Relaxed structures from a DFT study of C2H4 adsorbed on bare C54-TiSi2(001)

They can include metastable forms and reference structures, such as a clean host or a free molecule. Learned potentials proposed many of the starting structures, and made any amorphous part.

A slab (2 C, 4 H, 64 Si and 32 Ti atoms), relaxed in rev-vdW-DF2 with the first 48 atoms held:
102
Lattice="12.6175 0 0 -1.7729 12.5619 0 0 0 27.1512" pbc="T T F"
Si 4.99 0.255 5.028
Ti 2.255 0.785 5.028
Si 12.138 1.314 5.028
Si 9.5 1.826 5.028
Ti 6.765 2.355 5.028
Si 4.03 2.885 5.028
Si 1.392 3.396 5.028
Ti 11.275 3.926 5.028
Si 8.541 4.455 5.028
Si 5.902 4.967 5.028
Ti 3.168 5.496 5.028
Si 0.432 6.026 5.028
Si 10.412 6.536 5.028
Ti 7.678 7.066 5.028
Si 4.942 7.595 5.028
Si 2.305 8.107 5.028
Ti -0.43 8.636 5.028
Si 9.453 9.166 5.028
Si 6.814 9.677 5.028
Ti 4.08 10.207 5.028
Si 1.344 10.736 5.028
Si -1.293 11.247 5.028
Ti 8.59 11.777 5.028
Si 5.855 12.306 5.028
Ti 0 0 7.167
Si 9.883 0.53 7.167
Si 7.244 1.041 7.167
Ti 4.51 1.571 7.167
Si 1.775 2.1 7.167
Si 11.755 2.611 7.167
Ti 9.02 3.141 7.167
Si 6.285 3.67 7.167
Si 3.647 4.181 7.167
Ti 0.912 4.71 7.167
Si 10.795 5.24 7.167
Si 8.157 5.751 7.167
Ti 5.422 6.281 7.167
Si 2.688 6.811 7.167
Si 0.049 7.322 7.167
Ti 9.932 7.852 7.167
Si 7.197 8.381 7.167
Si 4.559 8.892 7.167
Ti 1.825 9.421 7.167
Si -0.91 9.951 7.167
Si 9.069 10.462 7.167
Ti 6.334 10.992 7.167
Si 3.6 11.521 7.167
Si 0.961 12.032 7.167
Si 3.563 0.572 9.338
Si 0.895 1.068 9.31
Si 8.086 2.103 9.316
Si 5.452 2.567 9.344
Ti 2.701 3.133 9.298
Si -0.043 3.72 9.333
Si 9.939 4.21 9.334
Si 4.504 5.212 9.333
Si 1.867 5.701 9.333
Ti -0.877 6.288 9.298
Si 8.989 6.855 9.344
Si 6.357 7.318 9.316
Si 0.929 8.354 9.31
Si 10.879 8.849 9.339
Ti 8.135 9.429 9.289
Si 5.393 9.992 9.33
Si 2.731 10.49 9.311
Si 9.939 11.493 9.311
Si 7.276 11.991 9.33
Ti 4.534 12.554 9.289
Ti 10.797 1.586 9.404
Ti 3.645 7.835 9.404
Ti 0.026 10.992 9.377
Ti 7.221 4.711 9.457
Si 11.347 0.07 11.443
Ti 8.625 0.761 11.419
Ti 0.36 2.392 11.434
Ti 1.466 7.031 11.434
Ti 5.817 8.66 11.419
Si 3.095 9.352 11.443
Si 0.534 9.486 11.444
Ti 10.447 10.164 11.443
Ti 2.222 11.819 11.443
Si -0.482 12.498 11.444
Si 5.927 1.219 11.486
Si 3.107 1.901 11.519
Si 10.145 3.054 11.483
Ti 4.94 3.84 11.479
Si 2.244 4.386 11.489
Si -0.418 5.036 11.49
Ti 9.502 5.582 11.48
Si 4.296 6.365 11.483
Si 11.338 7.519 11.521
Si 8.516 8.203 11.487
Si 7.656 10.646 11.506
Si 5.012 11.336 11.506
Si 7.58 3.222 11.617
Si 6.864 6.201 11.616
C 6.985 3.988 13.331
C 7.46 5.432 13.331
H 5.871 3.969 13.513
H 8.574 5.451 13.512
H 7.067 6.061 14.15
H 7.378 3.361 14.152

A slab (2 C, 4 H, 64 Si and 32 Ti atoms), relaxed in vdW-DF2 with the first 48 atoms held:
102
Lattice="12.8861 0 0 -1.8106 12.8293 0 0 0 27.729" pbc="T T F"
Si 5.096 0.261 5.135
Ti 2.303 0.802 5.135
Si 12.396 1.342 5.135
Si 9.702 1.865 5.135
Ti 6.909 2.405 5.135
Si 4.116 2.946 5.135
Si 1.421 3.468 5.135
Ti 11.515 4.009 5.135
Si 8.722 4.55 5.135
Si 6.028 5.072 5.135
Ti 3.235 5.613 5.135
Si 0.442 6.154 5.135
Si 10.634 6.676 5.135
Ti 7.841 7.217 5.135
Si 5.048 7.757 5.135
Si 2.354 8.28 5.135
Ti -0.44 8.82 5.135
Si 9.654 9.361 5.135
Si 6.959 9.883 5.135
Ti 4.166 10.424 5.135
Si 1.373 10.964 5.135
Si -1.321 11.486 5.135
Ti 8.773 12.027 5.135
Si 5.979 12.568 5.135
Ti 0 0 7.319
Si 10.093 0.541 7.319
Si 7.399 1.063 7.319
Ti 4.606 1.604 7.319
Si 1.813 2.144 7.319
Si 12.005 2.666 7.319
Ti 9.212 3.207 7.319
Si 6.419 3.749 7.319
Si 3.725 4.27 7.319
Ti 0.931 4.811 7.319
Si 11.025 5.352 7.319
Si 8.331 5.873 7.319
Ti 5.538 6.415 7.319
Si 2.745 6.956 7.319
Si 0.05 7.478 7.319
Ti 10.144 8.019 7.319
Si 7.35 8.559 7.319
Si 4.656 9.081 7.319
Ti 1.864 9.622 7.319
Si -0.929 10.163 7.319
Si 9.262 10.685 7.319
Ti 6.469 11.226 7.319
Si 3.677 11.766 7.319
Si 0.982 12.288 7.319
Si 3.796 0.463 9.449
Si 0.836 1.103 9.475
Si 8.267 2.159 9.495
Si 5.591 2.58 9.54
Si -0.056 3.833 9.496
Si 10.158 4.3 9.536
Si 4.593 5.322 9.535
Si 1.919 5.789 9.496
Si 9.158 7.041 9.54
Si 6.483 7.463 9.495
Si 1.027 8.52 9.475
Si 10.953 9.159 9.45
Ti 8.28 9.644 9.471
Si 5.505 10.212 9.479
Si 2.786 10.638 9.519
Ti 0.027 11.226 9.521
Si 10.153 11.813 9.519
Si 7.434 12.24 9.479
Ti 4.659 12.807 9.471
Ti 11.025 1.655 9.594
Ti 2.798 3.144 9.581
Ti 11.951 6.478 9.581
Ti 3.724 7.967 9.594
Ti 7.375 4.811 9.714
Si 2.243 0.496 11.372
Si -0.379 9.126 11.372
Ti 9.008 0.775 11.557
Ti 0.436 2.477 11.631
Ti 5.046 3.86 11.637
Ti 9.703 5.763 11.638
Ti 1.429 7.146 11.631
Ti 5.741 8.846 11.557
Ti 10.256 10.404 11.623
Ti 2.683 12.047 11.623
Si 11.969 0.197 11.704
Si 10.265 3.2 11.742
Si 2.226 4.666 11.705
Si -0.361 4.956 11.706
Si 4.484 6.42 11.742
Si 2.781 9.426 11.704
Si 6.269 1.243 11.782
Si 8.481 8.38 11.783
Si 7.606 10.706 11.882
Si 5.332 11.744 11.882
Si 7.772 3.254 11.984
Si 6.98 6.369 11.983
Si 2.942 2.556 12.531
Si 11.81 7.065 12.533
C 7.223 4.055 13.715
C 7.529 5.566 13.715
H 6.138 3.901 13.886
H 8.615 5.72 13.885
H 7.707 3.52 14.541
H 7.046 6.103 14.539

A slab (2 C, 4 H, 64 Si and 32 Ti atoms), relaxed in optB88-vdW with the first 48 atoms held:
102
Lattice="12.6778 0 0 -1.7814 12.6219 0 0 0 27.2808" pbc="T T F"
Si 5.014 0.257 5.052
Ti 2.265 0.789 5.052
Si 12.195 1.321 5.052
Si 9.545 1.835 5.052
Ti 6.797 2.366 5.052
Si 4.05 2.899 5.052
Si 1.398 3.412 5.052
Ti 11.329 3.945 5.052
Si 8.581 4.476 5.052
Si 5.93 4.99 5.052
Ti 3.183 5.522 5.052
Si 0.434 6.054 5.052
Si 10.462 6.568 5.052
Ti 7.714 7.1 5.052
Si 4.966 7.632 5.052
Si 2.316 8.146 5.052
Ti -0.433 8.677 5.052
Si 9.498 9.21 5.052
Si 6.847 9.723 5.052
Ti 4.099 10.256 5.052
Si 1.351 10.787 5.052
Si -1.299 11.3 5.052
Ti 8.631 11.833 5.052
Si 5.883 12.365 5.052
Ti 0 0 7.201
Si 9.93 0.532 7.201
Si 7.279 1.046 7.201
Ti 4.532 1.578 7.201
Si 1.783 2.11 7.201
Si 11.811 2.623 7.201
Ti 9.063 3.156 7.201
Si 6.315 3.688 7.201
Si 3.665 4.201 7.201
Ti 0.916 4.733 7.201
Si 10.847 5.265 7.201
Si 8.196 5.779 7.201
Ti 5.448 6.311 7.201
Si 2.701 6.843 7.201
Si 0.049 7.357 7.201
Ti 9.98 7.889 7.201
Si 7.231 8.421 7.201
Si 4.581 8.934 7.201
Ti 1.834 9.466 7.201
Si -0.914 9.999 7.201
Si 9.113 10.512 7.201
Ti 6.364 11.045 7.201
Si 3.617 11.576 7.201
Si 0.966 12.089 7.201
Si 0.885 1.075 9.348
Ti 2.713 3.151 9.331
Ti -0.881 6.315 9.331
Si 0.948 8.392 9.348
Ti 8.174 9.475 9.325
Ti 4.556 12.614 9.325
Si 3.579 0.587 9.378
Si 8.122 2.12 9.352
Si 5.482 2.571 9.386
Si -0.052 3.753 9.369
Si 9.983 4.239 9.377
Si 4.529 5.227 9.376
Si 1.885 5.714 9.369
Si 9.028 6.895 9.386
Si 6.39 7.347 9.352
Si 10.932 8.88 9.379
Si 5.415 10.05 9.37
Si 2.738 10.548 9.354
Ti 0.026 11.045 9.422
Si 9.992 11.54 9.354
Si 7.315 12.038 9.37
Ti 10.842 1.595 9.466
Ti 7.256 4.734 9.509
Ti 3.669 7.872 9.466
Ti 8.695 0.771 11.445
Ti 5.817 8.694 11.445
Si 11.443 0.032 11.503
Ti 0.314 2.405 11.455
Si 10.131 3.104 11.537
Ti 4.934 3.825 11.516
Ti 9.576 5.643 11.517
Si 4.379 6.36 11.537
Ti 1.521 7.063 11.455
Si 3.068 9.435 11.503
Si 0.515 9.49 11.493
Ti 10.497 10.182 11.474
Ti 2.233 11.906 11.474
Si -0.462 12.598 11.493
Si 5.984 1.194 11.554
Si 3.019 2 11.635
Si 2.222 4.386 11.557
Si -0.387 5.08 11.558
Si 11.495 7.466 11.637
Si 8.527 8.273 11.555
Si 7.668 10.684 11.566
Si 5.061 11.403 11.566
Si 7.59 3.212 11.695
Si 6.924 6.255 11.694
C 7.021 4.008 13.402
C 7.493 5.457 13.402
H 5.91 3.992 13.569
H 8.604 5.474 13.568
H 7.408 3.396 14.232
H 7.106 6.071 14.23

A slab (2 C, 4 H, 64 Si and 32 Ti atoms), relaxed in RPBE with the first 48 atoms held:
102
Lattice="12.7079 0 0 -1.7856 12.6519 0 0 0 27.3456" pbc="T T F"
Si 5.026 0.257 5.064
Ti 2.271 0.791 5.064
Si 12.225 1.324 5.064
Si 9.568 1.839 5.064
Ti 6.813 2.372 5.064
Si 4.059 2.906 5.064
Si 1.402 3.42 5.064
Ti 11.355 3.954 5.064
Si 8.602 4.487 5.064
Si 5.944 5.002 5.064
Ti 3.19 5.535 5.064
Si 0.435 6.069 5.064
Si 10.486 6.583 5.064
Ti 7.733 7.117 5.064
Si 4.978 7.65 5.064
Si 2.321 8.165 5.064
Ti -0.433 8.698 5.064
Si 9.52 9.232 5.064
Si 6.863 9.746 5.064
Ti 4.109 10.28 5.064
Si 1.354 10.813 5.064
Si -1.302 11.327 5.064
Ti 8.651 11.861 5.064
Si 5.896 12.395 5.064
Ti 0 0 7.218
Si 9.954 0.534 7.218
Si 7.296 1.048 7.218
Ti 4.542 1.582 7.218
Si 1.788 2.115 7.218
Si 11.839 2.629 7.218
Ti 9.085 3.163 7.218
Si 6.33 3.697 7.218
Si 3.673 4.211 7.218
Ti 0.919 4.744 7.218
Si 10.872 5.278 7.218
Si 8.216 5.792 7.218
Ti 5.461 6.326 7.218
Si 2.707 6.86 7.218
Si 0.05 7.374 7.218
Ti 10.003 7.908 7.218
Si 7.249 8.441 7.218
Si 4.592 8.955 7.218
Ti 1.838 9.489 7.218
Si -0.917 10.023 7.218
Si 9.134 10.537 7.218
Ti 6.38 11.071 7.218
Si 3.626 11.604 7.218
Si 0.968 12.118 7.218
Si 3.583 0.578 9.407
Si 0.903 1.077 9.375
Si 8.138 2.127 9.392
Si 5.495 2.587 9.407
Ti 2.72 3.156 9.359
Si -0.047 3.749 9.403
Si 10.016 4.245 9.393
Si 4.531 5.244 9.392
Si 1.885 5.74 9.403
Ti -0.883 6.333 9.359
Si 9.05 6.901 9.407
Si 6.409 7.362 9.392
Si 0.935 8.413 9.375
Si 10.963 8.911 9.408
Ti 8.192 9.495 9.355
Si 5.426 10.065 9.401
Si 2.753 10.569 9.376
Ti 0.026 11.071 9.442
Si 10.007 11.571 9.376
Si 7.334 12.076 9.401
Ti 4.569 12.645 9.355
Ti 10.872 1.596 9.473
Ti 7.273 4.745 9.546
Ti 3.673 7.893 9.473
Si 11.428 0.054 11.514
Ti 8.682 0.767 11.502
Ti 0.354 2.407 11.515
Si 10.196 3.087 11.547
Si 4.349 6.4 11.547
Ti 1.485 7.083 11.515
Ti 5.864 8.721 11.502
Si 3.118 9.436 11.514
Si 0.539 9.545 11.518
Ti 10.523 10.232 11.528
Ti 2.237 11.908 11.528
Si -0.487 12.595 11.518
Si 5.954 1.247 11.551
Si 3.11 1.911 11.594
Ti 4.945 3.859 11.554
Si 2.238 4.406 11.566
Si -0.399 5.083 11.567
Ti 9.6 5.631 11.555
Si 11.438 7.577 11.596
Si 8.592 8.242 11.552
Si 7.705 10.728 11.582
Si 5.055 11.411 11.582
Si 7.631 3.244 11.744
Si 6.917 6.246 11.743
C 7.073 4.006 13.491
C 7.476 5.481 13.491
H 5.973 3.921 13.683
H 8.576 5.567 13.682
H 7.519 3.405 14.303
H 7.03 6.085 14.301

The free adsorbate (2 C and 4 H atoms), relaxed in optB88-vdW:
6
pbc="F F F"
C 0.649 0.039 0.136
C -0.649 -0.039 -0.136
H 1.309 0.708 -0.412
H 1.107 -0.563 0.916
H -1.308 -0.71 0.41
H -1.108 0.565 -0.915

A slab (64 Si and 32 Ti atoms), relaxed in vdW-DF2 with the first 48 atoms held:
96
Lattice="12.8861 0 0 -1.8106 12.8293 0 0 0 27.729" pbc="T T F"
Si 5.096 0.261 5.135
Ti 2.303 0.802 5.135
Si 12.396 1.342 5.135
Si 9.702 1.865 5.135
Ti 6.909 2.405 5.135
Si 4.116 2.946 5.135
Si 1.421 3.468 5.135
Ti 11.515 4.009 5.135
Si 8.722 4.55 5.135
Si 6.028 5.072 5.135
Ti 3.235 5.613 5.135
Si 0.442 6.154 5.135
Si 10.634 6.676 5.135
Ti 7.841 7.217 5.135
Si 5.048 7.757 5.135
Si 2.354 8.28 5.135
Ti -0.44 8.82 5.135
Si 9.654 9.361 5.135
Si 6.959 9.883 5.135
Ti 4.166 10.424 5.135
Si 1.373 10.964 5.135
Si -1.321 11.486 5.135
Ti 8.773 12.027 5.135
Si 5.979 12.568 5.135
Ti 0 0 7.319
Si 10.093 0.541 7.319
Si 7.399 1.063 7.319
Ti 4.606 1.604 7.319
Si 1.813 2.144 7.319
Si 12.005 2.666 7.319
Ti 9.212 3.207 7.319
Si 6.419 3.749 7.319
Si 3.725 4.27 7.319
Ti 0.931 4.811 7.319
Si 11.025 5.352 7.319
Si 8.331 5.873 7.319
Ti 5.538 6.415 7.319
Si 2.745 6.956 7.319
Si 0.05 7.478 7.319
Ti 10.144 8.019 7.319
Si 7.35 8.559 7.319
Si 4.656 9.081 7.319
Ti 1.864 9.622 7.319
Si -0.929 10.163 7.319
Si 9.262 10.685 7.319
Ti 6.469 11.226 7.319
Si 3.677 11.766 7.319
Si 0.982 12.288 7.319
Si 0.838 1.118 9.444
Si 8.381 2.094 9.449
Si 6.37 7.528 9.449
Si 1.025 8.505 9.444
Si 3.774 0.509 9.489
Si 5.435 2.7 9.491
Si -0.073 3.833 9.491
Si 10.139 4.228 9.538
Ti 7.375 4.811 9.517
Si 4.612 5.394 9.536
Si 1.936 5.789 9.491
Si 9.314 6.922 9.491
Si 10.976 9.113 9.49
Si 5.459 10.244 9.497
Si 2.796 10.648 9.534
Ti 0.027 11.226 9.52
Si 10.143 11.803 9.534
Si 7.48 12.208 9.497
Ti 6.446 0.033 9.582
Ti 11.055 1.6 9.589
Ti 2.767 3.175 9.581
Ti -0.904 6.447 9.581
Ti 3.694 8.022 9.589
Ti 8.304 9.589 9.582
Si 2.069 0.439 11.423
Si 7.123 2.762 11.408
Si 7.628 6.861 11.407
Si -0.205 9.183 11.423
Ti 8.82 0.739 11.599
Ti 0.387 2.473 11.591
Ti 4.872 3.962 11.634
Ti 9.877 5.661 11.636
Ti 1.478 7.15 11.591
Ti 5.929 8.882 11.599
Ti 10.416 10.363 11.633
Ti 2.523 12.088 11.633
Si 12.057 0.134 11.731
Si 10.121 3.05 11.725
Si 2.169 4.662 11.729
Si -0.304 4.96 11.73
Si 4.628 6.57 11.725
Si 2.693 9.489 11.731
Si 7.708 11.084 11.737
Si 5.231 11.366 11.737
Si 6.34 0.677 12.515
Si 2.877 2.526 12.509
Si 11.875 7.095 12.511
Si 8.41 8.946 12.516

A slab (64 Si and 32 Ti atoms), relaxed in optB88-vdW with the first 48 atoms held:
96
Lattice="12.6778 0 0 -1.7814 12.6219 0 0 0 27.2808" pbc="T T F"
Si 5.014 0.257 5.052
Ti 2.265 0.789 5.052
Si 12.195 1.321 5.052
Si 9.545 1.835 5.052
Ti 6.797 2.366 5.052
Si 4.05 2.899 5.052
Si 1.398 3.412 5.052
Ti 11.329 3.945 5.052
Si 8.581 4.476 5.052
Si 5.93 4.99 5.052
Ti 3.183 5.522 5.052
Si 0.434 6.054 5.052
Si 10.462 6.568 5.052
Ti 7.714 7.1 5.052
Si 4.966 7.632 5.052
Si 2.316 8.146 5.052
Ti -0.433 8.677 5.052
Si 9.498 9.21 5.052
Si 6.847 9.723 5.052
Ti 4.099 10.256 5.052
Si 1.351 10.787 5.052
Si -1.299 11.3 5.052
Ti 8.631 11.833 5.052
Si 5.883 12.365 5.052
Ti 0 0 7.201
Si 9.93 0.532 7.201
Si 7.279 1.046 7.201
Ti 4.532 1.578 7.201
Si 1.783 2.11 7.201
Si 11.811 2.623 7.201
Ti 9.063 3.156 7.201
Si 6.315 3.688 7.201
Si 3.665 4.201 7.201
Ti 0.916 4.733 7.201
Si 10.847 5.265 7.201
Si 8.196 5.779 7.201
Ti 5.448 6.311 7.201
Si 2.701 6.843 7.201
Si 0.049 7.357 7.201
Ti 9.98 7.889 7.201
Si 7.231 8.421 7.201
Si 4.581 8.934 7.201
Ti 1.834 9.466 7.201
Si -0.914 9.999 7.201
Si 9.113 10.512 7.201
Ti 6.364 11.045 7.201
Si 3.617 11.576 7.201
Si 0.966 12.089 7.201
Ti 2.725 3.16 9.337
Ti 11.786 6.306 9.337
Ti 8.175 9.47 9.337
Ti 4.555 12.618 9.337
Si 3.585 0.589 9.387
Si 0.904 1.074 9.352
Si 8.156 2.083 9.352
Si 5.475 2.568 9.388
Si -0.035 3.746 9.368
Si 9.972 4.236 9.359
Ti 7.256 4.734 9.433
Si 4.54 5.231 9.358
Si 1.868 5.721 9.368
Si 9.035 6.899 9.388
Si 6.356 7.383 9.352
Si 0.929 8.393 9.352
Si 10.926 8.878 9.388
Si 5.413 10.059 9.368
Si 2.74 10.548 9.359
Ti 0.026 11.045 9.434
Si 9.99 11.54 9.359
Si 7.317 12.03 9.368
Ti 10.869 1.576 9.455
Ti 3.641 7.89 9.455
Si 11.466 0.035 11.517
Ti 8.722 0.747 11.461
Ti 0.344 2.409 11.465
Si 10.279 3.119 11.516
Si 7.738 3.169 11.508
Ti 5.056 3.882 11.481
Ti 9.455 5.586 11.482
Si 4.232 6.346 11.516
Si 6.775 6.298 11.507
Ti 1.491 7.058 11.465
Ti 5.789 8.718 11.461
Si 3.045 9.433 11.517
Si 0.507 9.479 11.508
Ti 10.504 10.19 11.482
Ti 2.226 11.898 11.482
Si -0.455 12.609 11.508
Si 5.981 1.107 11.641
Si 3.087 2.049 11.64
Si 2.246 4.386 11.574
Si -0.411 5.081 11.575
Si 11.427 7.416 11.642
Si 8.531 8.36 11.642
Si 7.693 10.694 11.575
Si 5.036 11.393 11.575
